Relaxed point defects in V4AlC3 (P63/mmc)

Each is one defect in a periodic cell, named by the atoms that it adds and removes. Nearby atoms may have rearranged, and its site needn't be the most stable one. Unless it was free, the lattice is the bulk crystal's, which may come from another functional.

Ge in place of one C atom (Al18C53GeV72), relaxed in r2SCAN:
144
Lattice="-8.7199 0 0 4.3599 -7.5516 0 0 0 22.7133" pbc="T T T"
Ge -4.358 -7.55 0.001
C -1.444 -7.55 0
C 1.449 -7.551 0
C -5.815 -5.027 0.001
C -2.901 -5.027 0
C 0.002 -5.033 -0.002
C -7.261 -2.522 0.001
C -4.358 -2.516 0.003
C -1.455 -2.522 0
V -1.449 -5.871 1.241
V 1.453 -5.871 1.242
V -5.815 -3.357 1.241
V -2.901 -3.357 1.241
V 0.002 -3.358 1.242
V -4.358 -0.834 1.241
V -4.358 -5.726 1.362
V -7.138 -0.911 1.362
V -1.578 -0.911 1.361
C -2.898 -6.708 2.483
C 0.002 -6.709 2.464
C 2.902 -6.708 2.483
C -4.357 -4.153 2.517
C -1.449 -4.195 2.464
C 1.454 -4.195 2.464
C -5.775 -1.697 2.517
C -2.94 -1.697 2.518
C 0.002 -1.684 2.483
V -4.358 -7.55 3.544
V 0.002 -5.033 3.522
V -1.441 -7.536 3.551
V 1.445 -7.537 3.551
V -2.887 -5.031 3.551
V 2.892 -5.031 3.551
V -4.357 -2.516 3.568
V -1.444 -2.532 3.551
V 1.449 -2.532 3.551
Al -4.358 -5.874 5.701
Al -1.444 -5.868 5.703
Al 1.448 -5.868 5.703
Al -5.818 -3.359 5.708
Al -2.899 -3.359 5.708
Al 0.002 -3.363 5.703
Al -7.266 -0.838 5.701
Al -4.359 -0.831 5.708
Al -1.452 -0.838 5.7
V -1.452 -7.55 7.859
V 1.455 -7.55 7.859
V -5.812 -5.034 7.859
V -2.905 -5.034 7.859
V 0.001 -5.034 7.861
V -7.266 -2.517 7.859
V -4.359 -2.516 7.857
V -1.451 -2.517 7.859
V -8.719 0.001 7.859
C -2.905 -6.712 8.917
C 0.001 -6.712 8.917
C 2.908 -6.712 8.917
C -4.359 -4.195 8.916
C -1.452 -4.194 8.917
C 1.455 -4.194 8.917
C -5.812 -1.677 8.916
C -2.905 -1.677 8.916
C 0.001 -1.677 8.917
V -4.359 -5.873 10.128
V -1.452 -5.873 10.129
V 1.455 -5.873 10.129
V -5.812 -3.356 10.128
V -2.905 -3.356 10.128
V 0.001 -3.356 10.129
V -7.265 -0.838 10.128
V -4.359 -0.838 10.128
V -1.452 -0.838 10.128
C -4.359 -7.551 11.357
C -1.452 -7.551 11.357
C 1.455 -7.551 11.357
C -5.812 -5.034 11.357
C -2.905 -5.034 11.357
C 0.001 -5.034 11.358
C -7.265 -2.516 11.357
C -4.359 -2.516 11.357
C -1.452 -2.517 11.357
V -2.905 -6.712 12.587
V 0.001 -6.712 12.587
V 2.908 -6.712 12.587
V -4.359 -4.195 12.586
V -1.452 -4.195 12.587
V 1.455 -4.195 12.587
V -5.812 -1.677 12.586
V -2.905 -1.677 12.586
V 0.001 -1.677 12.587
C -4.358 -5.873 13.798
C -1.452 -5.873 13.799
C 1.455 -5.873 13.799
C -5.812 -3.356 13.797
C -2.905 -3.356 13.797
C 0.001 -3.355 13.799
C -7.265 -0.838 13.798
C -4.358 -0.838 13.797
C -1.452 -0.838 13.797
V -5.811 -5.034 14.855
V -2.906 -5.034 14.855
V 0.001 -5.034 14.857
V -7.265 -2.516 14.855
V -4.359 -2.516 14.853
V -1.452 -2.516 14.855
V -8.719 0.001 14.856
V -5.812 0 14.855
V -2.905 0 14.855
Al -2.906 -6.712 17.014
Al 0.001 -6.719 17.007
Al 2.908 -6.712 17.014
Al -4.358 -4.186 17.012
Al -1.458 -4.191 17.007
Al 1.462 -4.191 17.006
Al -5.804 -1.681 17.012
Al -2.912 -1.681 17.011
Al 0.002 -1.677 17.014
V 0.002 -5.033 19.147
V -4.358 -7.55 19.17
V -5.804 -5.017 19.163
V -2.911 -5.017 19.164
V -7.247 -2.518 19.163
V -4.358 -2.516 19.193
V -1.468 -2.518 19.163
V -5.801 -0.013 19.164
V -2.915 -0.013 19.163
C -4.358 -5.865 20.232
C -1.415 -5.851 20.197
C 1.42 -5.852 20.197
C 0.002 -3.396 20.197
C -7.258 -0.842 20.232
C -1.458 -0.842 20.231
C -5.809 -3.354 20.251
C -2.906 -3.354 20.251
C -4.358 -0.84 20.251
V -2.778 -6.638 21.353
V 2.781 -6.638 21.353
V 0.002 -1.824 21.353
V 0.002 -6.716 21.473
V -4.358 -4.192 21.473
V -1.455 -4.192 21.473
V 1.459 -4.192 21.474
V -5.809 -1.678 21.473
V -2.907 -1.678 21.473
